Relaxed structures: BiAlO3/SrTiO3 on NdGaO3(001)

Each layer is strained to the substrate's lattice, and an alloy is one ordered cell. In a superlattice, the layers' middles were held while the interfaces relaxed.

A superlattice of the two layers (Al11Bi11O72Sr13Ti13), relaxed in r2SCAN:
120
Lattice="5.47 0 0 0 5.47 0 0 -0.0004 46.1451" pbc="T T T"
O 4.212 1.46 0.137
O 4.065 4.23 0.16
Bi 2.815 5.123 1.825
O 0.27 0.158 1.858
Bi 5.367 2.398 1.851
O 2.488 2.867 1.899
O 4.168 1.44 3.49
O 4.049 4.172 3.485
Al 5.46 0.004 3.738
Al 2.748 2.742 3.765
O 1.419 1.329 3.995
O 1.323 4.067 3.989
Bi 2.63 0.281 5.6
O 3.043 2.612 5.612
Bi 0.087 3.027 5.599
O 5.17 5.34 5.605
O 1.408 1.329 7.21
O 1.327 4.064 7.21
Al 0 0 7.471
Al 2.735 2.735 7.471
O 4.143 1.406 7.731
O 4.062 4.141 7.731
O 0.305 0.133 9.339
Bi 5.378 2.437 9.339
O 2.43 2.868 9.339
Bi 2.827 5.172 9.339
O 4.143 1.406 10.946
O 4.062 4.141 10.946
Al 0 0 11.206
Al 2.735 2.735 11.206
O 1.408 1.329 11.467
O 1.327 4.064 11.467
Bi 2.643 0.298 13.074
O 3.04 2.602 13.074
Bi 0.092 3.033 13.074
O 5.165 5.337 13.074
O 1.421 1.322 14.703
O 1.307 4.056 14.703
Al 5.448 0.008 14.933
Al 2.76 2.732 14.935
O 4.169 1.441 15.177
O 4.029 4.182 15.181
O 0.235 0.153 16.816
Bi 5.443 2.401 16.824
O 2.482 2.882 16.807
Bi 2.811 5.128 16.808
O 4.205 1.564 18.549
O 3.992 4.264 18.501
Al 2.698 2.758 18.701
Al 0.037 5.376 18.682
O 1.363 1.402 18.874
O 1.298 4.063 18.862
Bi 0.034 2.43 20.401
O 5.276 0.168 20.555
O 2.941 2.748 20.575
Sr 2.735 5.421 20.563
O 1.199 1.565 22.368
Ti 2.761 2.692 22.491
O 1.484 4.284 22.465
O 4.19 4.044 22.643
Ti 0.001 5.394 22.551
O 3.955 1.281 22.657
O 0.108 0.043 24.484
O 2.619 2.734 24.496
Sr 5.467 2.709 24.486
Sr 2.739 5.449 24.514
O 4.21 1.468 26.42
Ti 2.722 2.731 26.441
O 4 4.204 26.403
Ti 0.007 -0.001 26.469
O 1.482 1.246 26.514
O 1.25 3.987 26.496
O 2.762 2.743 28.427
Sr 5.464 2.73 28.422
Sr 2.74 5.463 28.426
O 5.439 5.467 28.424
Ti 0 0 30.391
O 3.975 1.24 30.392
O 1.24 1.495 30.391
Ti 2.735 2.735 30.391
O 4.23 3.975 30.392
O 1.495 4.23 30.391
O 0 0 32.36
Sr 2.735 0 32.36
Sr 0 2.735 32.36
O 2.735 2.735 32.36
Ti 0 0 34.33
O 1.495 1.24 34.33
O 4.23 1.495 34.329
Ti 2.735 2.735 34.33
O 1.24 3.975 34.33
O 3.975 4.23 34.329
O 0 0 36.299
Sr 2.735 0 36.299
Sr 0 2.735 36.299
O 2.735 2.735 36.299
O 1.242 1.497 38.242
Ti 2.725 2.731 38.242
O 1.496 4.226 38.243
O 3.977 1.249 38.295
O 4.22 3.979 38.296
Ti 0.006 5.466 38.293
O 2.658 2.727 40.24
Sr 5.465 2.73 40.234
O 0.072 5.466 40.23
Sr 2.731 5.462 40.233
O 4.181 1.444 42.122
O 4.024 4.175 42.119
Ti 2.732 2.711 42.152
O 1.444 1.293 42.289
O 1.298 4.024 42.286
Ti 5.447 5.45 42.265
Sr 5.455 2.705 44.147
Sr 2.725 5.416 44.142
O 2.907 2.74 44.166
O 5.315 5.465 44.179
O 1.393 1.33 45.933
Ti 2.64 2.683 46.033
O 1.347 4.108 45.959
Al 0.03 5.434 46.084
